Relaxed structures from a DFT study of these cases:
- the reaction O-[C3H9Si]* + Hf(NMe2)4 → O-Hf(NMe2)3* + [C3H9Si]NMe2 (Hf(NMe2)4 = tetrakis(dimethylamido)hafnium) at a full inhibitor layer of (dimethylamino)trimethylsilane (bound by SiMe3(NMe2) + H* → SiC3H9* + C2H7N; 2.5 per nm²) on amorphous HfO2 with 6.7 OH per nm²
- the reaction O-H* + Hf(NMe2)4 → O-Hf(NMe2)3* + HNMe2 (Hf(NMe2)4 = tetrakis(dimethylamido)hafnium) at a full inhibitor layer of (dimethylamino)trimethylsilane (bound by SiMe3(NMe2) + H* → SiC3H9* + C2H7N; 2.5 per nm²) on amorphous HfO2 with 6.7 OH per nm²
- tetrakis(dimethylamido)hafnium adsorbed on a full inhibitor layer of (dimethylamino)trimethylsilane (bound by SiMe3(NMe2) + H* → SiC3H9* + C2H7N; 2.5 per nm²), less one molecule per cell, on amorphous HfO2 with 6.7 OH per nm²
- the reaction O-H* + Hf(NMe2)4 → O-Hf(NMe2)3* + HNMe2 (Hf(NMe2)4 = tetrakis(dimethylamido)hafnium) at a full inhibitor layer of (dimethylamino)trimethylsilane (bound by SiMe3(NMe2) + H* → SiC3H9* + C2H7N; 2.5 per nm²), less one molecule per cell, on amorphous HfO2 with 6.7 OH per nm²
- the reaction Hf(NMe2)4 → HfC8H24N4(H)* (in which the surface's O-H bond parts, with what it took from the surface in brackets; Hf(NMe2)4 = tetrakis(dimethylamido)hafnium) at a full inhibitor layer of (dimethylamino)trimethylsilane (bound by SiMe3(NMe2) + H* → SiC3H9* + C2H7N; 2.5 per nm²) on amorphous HfO2 with 6.7 OH per nm²
- tetrakis(dimethylamido)hafnium adsorbed on a full inhibitor layer of (dimethylamino)trimethylsilane (bound by SiMe3(NMe2) + H* → SiC3H9* + C2H7N; 2.5 per nm²) on amorphous HfO2 with 6.7 OH per nm²
- the reaction O-[C3H9Si]* + Hf(NMe2)4 → O-Hf(NMe2)3* + [C3H9Si]NMe2 (Hf(NMe2)4 = tetrakis(dimethylamido)hafnium) at a full inhibitor layer of (dimethylamino)trimethylsilane (bound by SiMe3(NMe2) + H* → SiC3H9* + C2H7N; 2.5 per nm²), less one molecule per cell, on amorphous HfO2 with 6.7 OH per nm²
- the reaction Hf(NMe2)4 → HfC8H24N4(H)* (in which the surface's O-H bond parts, with what it took from the surface in brackets; Hf(NMe2)4 = tetrakis(dimethylamido)hafnium) at a full inhibitor layer of (dimethylamino)trimethylsilane (bound by SiMe3(NMe2) + H* → SiC3H9* + C2H7N; 2.5 per nm²), less one molecule per cell, on amorphous HfO2 with 6.7 OH per nm²

They can include metastable forms and reference structures, such as a clean host or a free molecule. Learned potentials proposed many of the starting structures, and made any amorphous part.

A slab (C6H30Hf28O63Si2), relaxed in r2SCAN+rVV10 with the first 49 atoms held:
129
Lattice="11.0452 0 0 -0.3012 10.8186 0 0 0 30" pbc="T T F"
H 3.936 6.808 6
O 4.147 7.473 6.655
H 0.503 1.544 7.021
H 2.618 3.776 7.005
O 1.034 0.885 7.479
O 1.971 3.436 7.627
H 6.892 8.544 7.691
O 1.544 9.102 7.87
O 9.528 8.735 8.066
Hf 3.057 7.979 8.209
H 4.377 10.627 8.22
O 2.018 6.307 8.3
O 4.565 9.685 8.312
O 6.901 8.257 8.61
Hf -0.088 9.996 8.559
O 10.165 4.413 8.75
Hf 2.333 1.742 8.914
O 4.261 1.958 8.916
Hf 1.026 4.792 8.981
H 6.879 6.044 8.958
O 9.872 0.572 9.287
O 6.962 5.309 9.578
O 7.571 2.533 9.751
Hf 8.725 8.243 9.782
O 1.72 0.124 9.932
Hf 5.617 9.168 10.042
O 1.548 3.061 10.13
Hf 8.717 4.309 10.109
O 3.958 7.954 10.117
Hf 5.618 2.347 10.356
O 9.403 6.454 10.389
O 10.53 9.066 10.431
O 5.564 0.263 10.567
Hf 8.797 1.012 10.78
O 7.66 9.826 10.836
O 0.983 5.385 10.872
O 5.046 4.194 10.951
O 6.887 7.56 10.973
O 9.74 2.813 11.216
Hf 6.206 5.764 11.69
O 1.466 8.172 11.661
Hf 0.733 10.249 11.7
Hf -0.152 6.857 11.828
Hf 0.517 3.438 11.92
O 7.726 4.499 11.956
O 4.279 2.079 12.061
O 6.846 1.814 12.203
Hf 3.387 7.977 12.179
O 5.192 9.052 12.168
O 9.966 0.175 12.262
O 0.995 1.491 12.349
O 4.181 6.121 12.35
Hf 5.162 0.299 12.628
O 10.292 5.044 12.602
O 2.786 10.186 12.551
Hf 7.387 8.705 12.741
Hf 4.043 3.959 12.82
O 9.409 8.103 12.789
O 2.077 3.982 13.153
O 6.754 6.896 13.473
O 6.703 10.47 13.48
Hf 7.495 3.15 13.591
O 5.811 4.309 13.607
O 0.446 9.914 13.732
O 0.378 6.886 13.926
Hf 10.789 1.071 13.994
O -0.057 3.164 14.216
O 3 8.111 14.242
O 8.864 1.744 14.27
O 4.467 0.068 14.526
Hf 10.23 5.164 14.587
Hf 10.146 8.613 14.75
O 8.291 4.706 14.823
O 7.95 8.781 14.832
Hf 2.25 10.084 14.755
O 3.886 2.812 14.91
H 5.798 4.889 14.935
O 6.55 1.901 15.046
Hf 7.902 0.152 15.14
O 1.561 1.236 15.082
Hf 1.872 3.343 15.119
O 3.217 5.231 15.107
Hf 7.424 6.716 15.374
Hf 1.905 6.823 15.379
O 9.623 10.537 15.402
O 9.461 6.855 15.631
O 0.762 5.051 15.817
O 5.881 5.335 15.863
O 0.99 8.639 15.87
Hf 4.868 1.415 15.964
O 3.099 10.763 16.689
O 6.21 10.805 16.69
Hf 4.192 4.823 16.869
O 6.606 7.729 16.907
H 6.077 9.888 16.992
O 2.524 3.472 17.181
O 2.951 6.573 17.195
H 0.062 1.564 17.344
H 10.388 3.19 17.337
H 2.777 0.053 17.413
O 5.112 2.924 17.471
H 5.99 7.253 17.479
H 5.992 3.031 17.845
C 10.968 2.478 17.93
H 7.738 4.267 17.976
H 3.045 7.077 18.006
H 8.241 5.925 18.293
Si 1.549 3.2 18.505
O 5.001 5.6 18.53
H 10.361 2.216 18.802
C 7.829 5.025 18.762
H 0.793 5.537 18.767
H 2.369 0.961 19.267
C 1.276 4.802 19.414
H 8.576 4.666 19.477
C 2.408 1.989 19.636
Si 6.205 5.425 19.627
H 3.459 2.256 19.766
H 2.222 5.223 19.767
H 6.671 7.837 19.883
H 5.74 3.069 20.3
H 0.64 4.641 20.288
H 1.937 1.987 20.623
C 6.4 7.026 20.564
C 5.777 4.037 20.806
H 5.468 7.301 21.063
H 4.799 4.203 21.265
H 7.179 6.958 21.327
H 6.513 3.96 21.61

A slab (C14H54Hf29N4O63Si2), relaxed in r2SCAN+rVV10 with the first 49 atoms held:
166
Lattice="11.0452 0 0 -0.3012 10.8186 0 0 0 32.5" pbc="T T F"
H 3.936 6.808 6
O 4.147 7.473 6.655
H 0.503 1.544 7.021
H 2.618 3.776 7.005
O 1.034 0.885 7.479
O 1.971 3.436 7.627
H 6.892 8.544 7.691
O 1.544 9.102 7.869
O 9.528 8.735 8.066
Hf 3.057 7.979 8.209
H 4.377 10.627 8.22
O 2.018 6.307 8.3
O 4.565 9.685 8.312
O 6.901 8.257 8.61
Hf -0.088 9.996 8.559
O 10.165 4.413 8.75
Hf 2.333 1.742 8.914
O 4.261 1.958 8.916
Hf 1.026 4.792 8.981
H 6.879 6.044 8.958
O 9.872 0.572 9.287
O 6.962 5.309 9.578
O 7.571 2.533 9.751
Hf 8.725 8.243 9.782
O 1.72 0.124 9.932
Hf 5.617 9.168 10.042
O 1.548 3.061 10.13
Hf 8.717 4.309 10.109
O 3.958 7.954 10.117
Hf 5.618 2.347 10.356
O 9.403 6.454 10.389
O 10.53 9.066 10.431
O 5.564 0.263 10.567
Hf 8.797 1.012 10.78
O 7.66 9.826 10.836
O 0.983 5.385 10.872
O 5.046 4.194 10.951
O 6.887 7.56 10.973
O 9.74 2.813 11.216
Hf 6.206 5.764 11.69
O 1.466 8.172 11.661
Hf 0.733 10.249 11.7
Hf -0.152 6.857 11.828
Hf 0.517 3.438 11.92
O 7.726 4.499 11.956
O 4.279 2.079 12.061
O 6.846 1.814 12.203
Hf 3.387 7.977 12.179
O 5.192 9.052 12.168
O 9.941 0.165 12.26
O 0.977 1.468 12.322
O 4.183 6.116 12.34
Hf 5.185 0.305 12.646
O 10.271 5.038 12.57
O 2.786 10.183 12.566
Hf 4.053 3.994 12.804
O 9.399 8.104 12.809
Hf 7.384 8.696 12.754
O 2.103 3.879 13.133
O 6.756 6.874 13.49
O 6.711 10.451 13.497
Hf 7.477 3.133 13.603
O 5.791 4.29 13.661
O 0.437 9.889 13.719
O 0.382 6.855 13.894
Hf 10.755 1.058 13.962
O -0.071 3.15 14.149
O 3.03 8.089 14.236
O 8.857 1.761 14.318
Hf 10.211 5.137 14.547
O 4.483 0.018 14.552
Hf 2.243 10.068 14.739
O 8.254 4.719 14.836
Hf 10.147 8.608 14.769
O 7.908 8.733 14.883
O 1.541 1.208 15.045
O 6.516 1.855 14.979
H 5.763 4.964 15.034
O 3.215 5.161 15.003
Hf 1.846 3.288 15.104
Hf 7.899 0.126 15.191
O 3.902 2.806 15.199
Hf 1.919 6.759 15.32
Hf 7.449 6.692 15.39
O 9.624 10.522 15.353
O 9.464 6.817 15.575
O 0.747 5.019 15.745
O 1.007 8.594 15.829
Hf 4.963 1.3 16.032
O 5.832 5.412 15.956
H 10.747 2.165 16.73
O 3.034 10.8 16.697
Hf 4.101 4.604 16.819
O 6.429 10.759 16.83
O 2.854 6.371 17.134
O 2.327 3.474 17.19
H 2.655 0.258 17.321
H 10.015 3.683 17.299
O 6.913 7.616 17.252
H 4.555 8.433 17.263
O 5.004 2.753 17.554
C 10.614 2.82 17.597
H 10.725 7.515 17.613
H 0.178 9.801 17.632
H 6.268 7.051 17.698
H 7.336 1.978 17.942
H 2.757 6.636 18.05
H 10.344 0.182 18.18
H 9.19 6.903 18.237
H 3.101 8.713 18.223
N 9.331 9.019 18.162
H 4.719 10.478 18.228
H 10.028 2.234 18.303
H 5.554 2.79 18.34
C 9.925 7.702 18.34
C 4.185 8.568 18.277
C 10.405 9.991 18.339
Si 1.197 3.283 18.386
Hf 7.332 9.546 18.531
O 4.526 5.208 18.683
H 7.304 4.434 18.771
H 0.661 5.652 18.771
H 4.406 7.675 18.863
N 4.836 9.725 18.898
H 1.549 0.899 18.953
C 7.626 1.9 18.99
H 8.376 2.672 19.182
N 8.119 0.589 19.313
H 10.39 7.62 19.335
C 1.772 1.853 19.439
C 1.015 4.832 19.4
H 7.36 6.07 19.394
H -0.215 9.928 19.356
H 2.846 1.912 19.613
H 6.77 2.178 19.634
C 7.113 5.04 19.659
H 3.01 10.244 19.838
H 1.962 5.126 19.858
Si 5.301 5.011 20.105
C 4.068 10.112 20.091
H 0.283 4.686 20.199
H 9.823 1.364 20.298
H 8.705 7.207 20.338
H 1.273 1.828 20.411
H 4.786 2.542 20.357
H 7.799 4.728 20.448
H 4.748 0.228 20.502
C 8.959 0.71 20.495
N 7.304 8.788 20.494
H 4.147 9.337 20.849
H 9.04 10.56 20.812
H 5.365 7.333 20.909
C 4.767 3.438 20.978
C 8.224 7.833 21.079
H 8.412 1.159 21.338
H 3.744 3.55 21.349
C 4.898 6.412 21.264
H 3.818 6.565 21.345
H 6.225 10.426 21.276
C 6.701 9.506 21.603
H 9.018 8.343 21.654
H 5.411 3.252 21.842
H 7.709 7.165 21.788
H 5.962 8.901 22.152
H 5.279 6.213 22.27
H 7.469 9.786 22.339

A slab (C12H47Hf29N3O63Si2), relaxed in r2SCAN+rVV10 with the first 49 atoms held:
156
Lattice="11.0452 0 0 -0.3012 10.8186 0 0 0 32.5" pbc="T T F"
H 3.936 6.808 6
O 4.147 7.473 6.655
H 0.503 1.544 7.021
H 2.618 3.776 7.005
O 1.034 0.885 7.479
O 1.971 3.436 7.627
H 6.892 8.544 7.691
O 1.544 9.102 7.869
O 9.528 8.735 8.066
Hf 3.057 7.979 8.209
H 4.377 10.627 8.22
O 2.018 6.307 8.3
O 4.565 9.685 8.312
O 6.901 8.257 8.61
Hf -0.088 9.996 8.559
O 10.165 4.413 8.75
Hf 2.333 1.742 8.914
O 4.261 1.958 8.916
Hf 1.026 4.792 8.981
H 6.879 6.044 8.958
O 9.872 0.572 9.287
O 6.962 5.309 9.578
O 7.571 2.533 9.751
Hf 8.725 8.243 9.782
O 1.72 0.124 9.932
Hf 5.617 9.168 10.042
O 1.548 3.061 10.13
Hf 8.717 4.309 10.109
O 3.958 7.954 10.117
Hf 5.618 2.347 10.356
O 9.403 6.454 10.389
O 10.53 9.066 10.431
O 5.564 0.263 10.567
Hf 8.797 1.012 10.78
O 7.66 9.826 10.836
O 0.983 5.385 10.872
O 5.046 4.194 10.951
O 6.887 7.56 10.973
O 9.74 2.813 11.216
Hf 6.206 5.764 11.69
O 1.466 8.172 11.661
Hf 0.733 10.249 11.7
Hf -0.152 6.857 11.828
Hf 0.517 3.438 11.92
O 7.726 4.499 11.956
O 4.279 2.079 12.061
O 6.846 1.814 12.203
Hf 3.387 7.977 12.179
O 5.192 9.052 12.168
O 9.964 0.176 12.256
O 0.997 1.486 12.337
O 4.186 6.119 12.351
Hf 5.176 0.302 12.638
O 10.277 5.041 12.586
O 2.787 10.188 12.565
Hf 7.386 8.694 12.746
Hf 4.057 3.96 12.824
O 9.402 8.107 12.802
O 2.093 3.973 13.145
O 6.756 6.878 13.484
O 6.72 10.461 13.455
Hf 7.478 3.157 13.588
O 5.799 4.316 13.658
O 0.442 9.901 13.726
O 0.375 6.871 13.912
Hf 10.785 1.072 13.976
O -0.046 3.164 14.18
O 3.013 8.088 14.234
O 8.876 1.789 14.279
O 4.507 0.004 14.544
Hf 10.224 5.154 14.569
Hf 2.254 10.074 14.749
O 8.264 4.73 14.833
Hf 10.142 8.612 14.763
O 7.913 8.75 14.868
O 6.518 1.869 14.963
O 3.877 2.752 14.964
Hf 7.905 0.178 15.12
O 1.552 1.215 15.063
Hf 1.867 3.32 15.107
H 5.747 4.926 15.085
O 3.212 5.173 15.137
Hf 7.435 6.69 15.375
Hf 1.914 6.792 15.355
O 9.615 10.536 15.365
O 9.456 6.837 15.602
O 0.751 5.045 15.791
O 0.999 8.613 15.84
Hf 4.902 1.376 15.969
O 5.835 5.391 15.99
O 3.102 10.764 16.677
O 6.464 10.806 16.781
H 10.781 1.78 16.905
Hf 4.103 4.759 16.959
O 6.749 7.67 17.112
O 2.417 3.443 17.192
H 10.172 3.436 17.173
O 2.921 6.564 17.181
H 2.821 0.052 17.435
O 5.082 2.876 17.468
C 10.697 2.595 17.63
H 6.149 7.151 17.666
H 0.054 9.3 17.686
H 2.934 7.035 18.018
H 4.351 8.879 17.953
H 5.83 2.946 18.069
H 10.264 7.045 18.052
H 10.124 10.675 18.231
Hf 7.216 9.6 18.258
H 10.057 2.213 18.434
Si 1.301 3.07 18.378
N 9.147 8.817 18.352
C 10.352 9.626 18.42
H 8.606 6.794 18.607
C 9.474 7.448 18.704
H 1.56 0.656 18.847
O 4.566 5.322 18.812
H 0.603 5.363 18.851
C 4.377 8.864 19.047
H 6.211 1.158 19.089
H 3.025 1.541 19.342
C 1.934 1.574 19.311
H 7.483 2.362 19.434
H 3.9 7.931 19.386
H -0.213 9.557 19.412
H 3.735 9.692 19.398
N 8.086 0.319 19.533
C 1.05 4.565 19.45
N 5.73 8.992 19.539
C 7.098 1.355 19.7
H 9.838 7.37 19.742
H 1.987 4.944 19.858
H 7.347 4.942 20.069
H 1.574 1.558 20.343
H 4.967 2.626 20.262
H 0.376 4.35 20.284
H 6.871 6.622 20.328
Si 4.902 5.138 20.409
H 9.706 1.314 20.488
C 9.071 0.416 20.584
H 9.422 10.365 20.595
H 6.753 1.42 20.742
C 6.694 5.594 20.656
C 4.575 3.377 20.945
H 3.499 3.208 21.034
C 5.785 9.142 20.978
H 3.56 7.154 21.221
H 6.81 9.33 21.302
H 5.163 9.985 21.322
C 3.794 6.143 21.549
H 5.435 8.247 21.504
H 8.587 0.484 21.572
H 6.998 5.515 21.702
H 2.849 5.624 21.721
H 5.013 3.191 21.93
H 4.288 6.229 22.522

A slab (C6H30Hf28O63Si2), relaxed in r2SCAN+rVV10 with the first 49 atoms held:
129
Lattice="11.0452 0 0 -0.3012 10.8186 0 0 0 30" pbc="T T F"
H 3.936 6.808 6
O 4.147 7.473 6.655
H 0.503 1.544 7.021
H 2.618 3.776 7.005
O 1.034 0.885 7.479
O 1.971 3.436 7.627
H 6.892 8.544 7.691
O 1.544 9.102 7.87
O 9.528 8.735 8.066
Hf 3.057 7.979 8.209
H 4.377 10.627 8.22
O 2.018 6.307 8.3
O 4.565 9.685 8.312
O 6.901 8.257 8.61
Hf -0.088 9.996 8.559
O 10.165 4.413 8.75
Hf 2.333 1.742 8.914
O 4.261 1.958 8.916
Hf 1.026 4.792 8.981
H 6.879 6.044 8.958
O 9.872 0.572 9.287
O 6.962 5.309 9.578
O 7.571 2.533 9.751
Hf 8.725 8.243 9.782
O 1.72 0.124 9.932
Hf 5.617 9.168 10.042
O 1.548 3.061 10.13
Hf 8.717 4.309 10.109
O 3.958 7.954 10.117
Hf 5.618 2.347 10.356
O 9.403 6.454 10.389
O 10.53 9.066 10.431
O 5.564 0.263 10.567
Hf 8.797 1.012 10.78
O 7.66 9.826 10.836
O 0.983 5.385 10.872
O 5.046 4.194 10.951
O 6.887 7.56 10.973
O 9.74 2.813 11.216
Hf 6.206 5.764 11.69
O 1.466 8.172 11.661
Hf 0.733 10.249 11.7
Hf -0.152 6.857 11.828
Hf 0.517 3.438 11.92
O 7.726 4.499 11.956
O 4.279 2.079 12.061
O 6.846 1.814 12.203
Hf 3.387 7.977 12.179
O 5.192 9.052 12.168
O 9.967 0.176 12.262
O 0.996 1.492 12.349
O 4.181 6.121 12.351
Hf 5.162 0.299 12.631
O 10.289 5.043 12.597
O 2.787 10.187 12.551
Hf 7.386 8.702 12.741
Hf 4.046 3.955 12.824
O 9.407 8.104 12.79
O 2.078 3.991 13.153
O 6.752 6.895 13.472
O 6.706 10.469 13.477
Hf 7.489 3.15 13.592
O 5.809 4.31 13.621
O 0.446 9.913 13.731
O 0.378 6.884 13.919
Hf 10.788 1.071 13.994
O -0.056 3.163 14.212
O 3.001 8.109 14.239
O 8.863 1.746 14.277
O 4.471 0.056 14.531
Hf 10.23 5.161 14.582
Hf 10.147 8.612 14.749
O 8.288 4.708 14.826
O 7.943 8.776 14.837
Hf 2.25 10.082 14.754
O 3.879 2.795 14.893
O 6.544 1.893 15.037
H 5.789 4.891 14.977
Hf 7.9 0.151 15.139
O 1.561 1.234 15.08
Hf 1.875 3.342 15.116
O 3.219 5.223 15.128
Hf 7.434 6.71 15.372
Hf 1.907 6.818 15.369
O 9.62 10.534 15.397
O 9.468 6.851 15.625
O 0.758 5.048 15.812
O 5.877 5.345 15.897
O 0.989 8.635 15.866
Hf 4.865 1.417 15.962
O 3.095 10.76 16.694
O 6.212 10.81 16.696
Hf 4.182 4.837 16.906
O 6.665 7.698 16.947
H 6.082 9.899 17.011
H 10.474 2.847 17.218
O 2.515 3.488 17.18
O 2.947 6.61 17.186
H 2.767 0.042 17.414
H 0.272 1.309 17.437
O 5.096 2.923 17.459
H 6.104 7.182 17.538
C 0.026 2.257 17.922
H 5.928 3.039 17.927
H 2.985 7.152 17.976
Si 1.538 3.196 18.497
H 0.468 5.418 18.556
O 4.898 5.506 18.638
H 10.425 2.037 18.777
H 4.368 8.5 19.191
H 2.809 1.21 19.324
C 1.023 4.809 19.273
H 7.285 7.362 19.501
H 1.888 5.387 19.607
C 2.524 2.188 19.719
H 3.447 2.712 19.977
H 3.037 7.69 20.048
H 0.386 4.634 20.144
Si 5.114 6.281 20.061
C 4.117 7.874 20.053
H 7.532 5.784 20.251
C 6.921 6.691 20.283
H 1.962 2.021 20.642
H 4.325 8.467 20.948
H 7.096 7.172 21.248
H 3.488 4.932 21.384
H 5.116 4.265 21.5
C 4.544 5.195 21.47
H 4.683 5.698 22.431

A slab (C14H54Hf29N4O63Si2), relaxed in r2SCAN+rVV10 with the first 49 atoms held:
166
Lattice="11.0452 0 0 -0.3012 10.8186 0 0 0 32.5" pbc="T T F"
H 3.936 6.808 6
O 4.147 7.473 6.655
H 0.503 1.544 7.021
H 2.618 3.776 7.005
O 1.034 0.885 7.479
O 1.971 3.436 7.627
H 6.892 8.544 7.691
O 1.544 9.102 7.869
O 9.528 8.735 8.066
Hf 3.057 7.979 8.209
H 4.377 10.627 8.22
O 2.018 6.307 8.3
O 4.565 9.685 8.312
O 6.901 8.257 8.61
Hf -0.088 9.996 8.559
O 10.165 4.413 8.75
Hf 2.333 1.742 8.914
O 4.261 1.958 8.916
Hf 1.026 4.792 8.981
H 6.879 6.044 8.958
O 9.872 0.572 9.287
O 6.962 5.309 9.578
O 7.571 2.533 9.751
Hf 8.725 8.243 9.782
O 1.72 0.124 9.932
Hf 5.617 9.168 10.042
O 1.548 3.061 10.13
Hf 8.717 4.309 10.109
O 3.958 7.954 10.117
Hf 5.618 2.347 10.356
O 9.403 6.454 10.389
O 10.53 9.066 10.431
O 5.564 0.263 10.567
Hf 8.797 1.012 10.78
O 7.66 9.826 10.836
O 0.983 5.385 10.872
O 5.046 4.194 10.951
O 6.887 7.56 10.973
O 9.74 2.813 11.216
Hf 6.206 5.764 11.69
O 1.466 8.172 11.661
Hf 0.733 10.249 11.7
Hf -0.152 6.857 11.828
Hf 0.517 3.438 11.92
O 7.726 4.499 11.956
O 4.279 2.079 12.061
O 6.846 1.814 12.203
Hf 3.387 7.977 12.179
O 5.192 9.052 12.168
O 9.981 0.183 12.251
O 1.014 1.501 12.346
O 4.197 6.128 12.358
O 10.27 5.047 12.58
O 2.798 10.187 12.562
Hf 5.15 0.285 12.65
Hf 7.381 8.709 12.744
Hf 4.021 3.958 12.807
O 9.407 8.111 12.785
O 2.046 4.083 13.131
O 6.755 6.896 13.477
O 6.701 10.458 13.504
Hf 7.453 3.152 13.599
O 5.781 4.276 13.664
O 0.465 9.912 13.721
O 0.372 6.889 13.913
Hf 10.794 1.078 13.978
O -0.075 3.17 14.191
O 3.008 8.092 14.24
O 8.847 1.76 14.303
O 4.502 0.01 14.568
Hf 10.201 5.174 14.557
O 3.779 2.77 14.663
Hf 10.167 8.604 14.731
O 8.256 4.719 14.821
O 7.956 8.772 14.842
Hf 2.264 10.074 14.761
O 1.557 1.238 15.069
Hf 1.831 3.382 15.087
H 5.728 4.986 15.075
Hf 7.93 0.145 15.176
O 6.537 1.766 15.19
O 3.208 5.174 15.201
O 9.647 10.541 15.336
Hf 7.438 6.734 15.382
Hf 1.918 6.795 15.377
O 9.467 6.845 15.611
O 0.714 5.059 15.791
Hf 4.684 1.601 15.901
O 1 8.634 15.855
O 5.828 5.475 15.959
O 3.409 0.032 16.717
H 8.592 2.663 16.742
H 10.708 2.169 16.96
Hf 4.173 4.799 17.024
O 6.852 7.766 17.035
O 2.407 3.46 17.143
O 2.835 6.603 17.228
H 7.052 9.548 17.239
O 7.171 10.543 17.219
O 4.994 2.984 17.294
H 7.684 4.069 17.282
H 9.749 9.645 17.326
H 2.775 0.187 17.424
H 0.59 0.848 17.639
C 8.284 3.222 17.624
H 6.276 7.347 17.682
C 0.174 1.832 17.864
H 6.587 2.277 18.003
H 2.766 7.141 18.018
H 9.756 7.987 17.978
H 9.165 3.583 18.152
C 9.928 9.046 18.219
Si 1.464 3.059 18.444
H 0.132 5.149 18.369
N 7.473 2.379 18.525
H -0.046 9.151 18.462
H 10.462 1.718 18.648
O 4.686 5.475 18.817
H 5.264 0.756 18.997
C 0.661 4.589 19.144
Hf 8.075 0.232 19.342
H 6.518 4.089 19.314
N 9.092 9.494 19.309
H 2.757 1.22 19.484
H 3.643 8.322 19.474
H 1.419 5.252 19.57
C 2.57 2.271 19.717
H 3.536 2.781 19.728
C 7.07 3.219 19.675
H -0.042 4.337 19.944
H 4.126 10.322 19.907
C 5.183 0.294 19.988
H 6.636 7.765 19.981
H 2.411 7.219 20.126
H 7.957 3.529 20.224
H -0.011 0.422 20.344
H 6.421 2.653 20.342
H 7.155 6.119 20.34
Si 4.694 6.211 20.27
C 3.428 7.599 20.267
H 9.196 7.681 20.386
C 9.42 8.751 20.51
N 6.156 10.613 20.458
C 6.409 6.879 20.583
H 4.784 1.058 20.67
H 2.149 2.311 20.723
H 10.491 8.836 20.749
N 9.116 1.051 20.947
C 10.549 0.975 21.148
H -0.043 1.977 21.198
H 3.425 8.152 21.21
H 8.858 9.117 21.371
H 3.227 4.608 21.483
C 4.233 5.009 21.625
H 6.553 7.154 21.63
H 4.925 4.164 21.666
H 5.367 9.216 21.827
C 6.041 10.081 21.796
H 7.452 1.757 22.035
H 10.792 0.474 22.099
C 8.538 1.719 22.097
H 8.907 2.751 22.213
H 7.013 9.768 22.175
H 5.935 0.017 22.486
H 4.258 5.503 22.6
H 8.802 1.19 23.026

A slab (C6H30Hf28O63Si2), relaxed in r2SCAN+rVV10 with the first 49 atoms held:
129
Lattice="11.0452 0 0 -0.3012 10.8186 0 0 0 30" pbc="T T F"
H 3.936 6.808 6
O 4.147 7.473 6.655
H 0.503 1.544 7.021
H 2.618 3.776 7.005
O 1.034 0.885 7.479
O 1.971 3.436 7.627
H 6.892 8.544 7.691
O 1.544 9.102 7.87
O 9.528 8.735 8.066
Hf 3.057 7.979 8.209
H 4.377 10.627 8.22
O 2.018 6.307 8.3
O 4.565 9.685 8.312
O 6.901 8.257 8.61
Hf -0.088 9.996 8.559
O 10.165 4.413 8.75
Hf 2.333 1.742 8.914
O 4.261 1.958 8.916
Hf 1.026 4.792 8.981
H 6.879 6.044 8.958
O 9.872 0.572 9.287
O 6.962 5.309 9.578
O 7.571 2.533 9.751
Hf 8.725 8.243 9.782
O 1.72 0.124 9.932
Hf 5.617 9.168 10.042
O 1.548 3.061 10.13
Hf 8.717 4.309 10.109
O 3.958 7.954 10.117
Hf 5.618 2.347 10.356
O 9.403 6.454 10.389
O 10.53 9.066 10.431
O 5.564 0.263 10.567
Hf 8.797 1.012 10.78
O 7.66 9.826 10.836
O 0.983 5.385 10.872
O 5.046 4.194 10.951
O 6.887 7.56 10.973
O 9.74 2.813 11.216
Hf 6.206 5.764 11.69
O 1.466 8.172 11.661
Hf 0.733 10.249 11.7
Hf -0.152 6.857 11.828
Hf 0.517 3.438 11.92
O 7.726 4.499 11.956
O 4.279 2.079 12.061
O 6.846 1.814 12.203
Hf 3.387 7.977 12.179
O 5.192 9.052 12.168
O 9.966 0.176 12.262
O 0.994 1.49 12.348
O 4.181 6.121 12.349
Hf 5.164 0.299 12.628
O 10.291 5.044 12.6
O 2.787 10.185 12.55
Hf 7.388 8.704 12.742
Hf 4.043 3.959 12.817
O 9.408 8.102 12.79
O 2.077 3.978 13.154
O 6.753 6.896 13.472
O 6.704 10.471 13.48
Hf 7.494 3.149 13.592
O 5.81 4.306 13.604
O 0.446 9.913 13.731
O 0.379 6.886 13.926
Hf 10.789 1.072 13.994
O -0.059 3.165 14.214
O 2.999 8.111 14.242
O 8.863 1.743 14.27
O 4.465 0.071 14.525
Hf 10.229 5.164 14.585
O 8.289 4.707 14.82
Hf 10.147 8.612 14.75
O 7.949 8.78 14.833
Hf 2.25 10.081 14.753
O 3.887 2.816 14.924
H 5.793 4.89 14.932
O 6.549 1.9 15.048
Hf 7.903 0.152 15.141
O 1.563 1.238 15.078
Hf 1.871 3.343 15.121
O 3.216 5.234 15.107
Hf 7.423 6.714 15.375
Hf 1.905 6.822 15.382
O 9.623 10.536 15.4
O 9.461 6.854 15.629
O 0.758 5.051 15.816
O 5.877 5.335 15.858
O 0.988 8.638 15.872
Hf 4.868 1.411 15.968
O 3.093 10.761 16.689
O 6.209 10.802 16.692
Hf 4.192 4.817 16.868
O 6.607 7.722 16.911
H 6.078 9.885 16.994
H 10.388 3.031 17.237
O 2.512 3.484 17.186
O 2.953 6.568 17.2
H 0.151 1.454 17.341
H 2.769 0.04 17.412
O 5.099 2.913 17.478
H 5.99 7.247 17.482
H 7.68 4.217 17.781
C -0.058 2.381 17.883
H 5.968 3.003 17.883
H 3.049 7.075 18.008
H 8.319 5.797 18.208
Si 1.503 3.217 18.485
O 5.022 5.594 18.525
C 7.842 4.902 18.62
H 0.629 5.522 18.617
H 10.361 2.122 18.742
H 2.554 1.097 19.29
H 8.571 4.435 19.288
C 1.099 4.832 19.32
Si 6.276 5.372 19.558
C 2.39 2.1 19.689
H 2 5.308 19.718
H 6.809 7.773 19.79
H 3.367 2.511 19.949
H 0.413 4.673 20.157
H 5.747 3.035 20.279
C 6.613 6.953 20.486
H 1.814 1.992 20.612
C 5.845 4.009 20.767
H 7.491 6.849 21.129
H 5.768 7.237 21.116
H 4.896 4.222 21.264
H 6.609 3.912 21.543
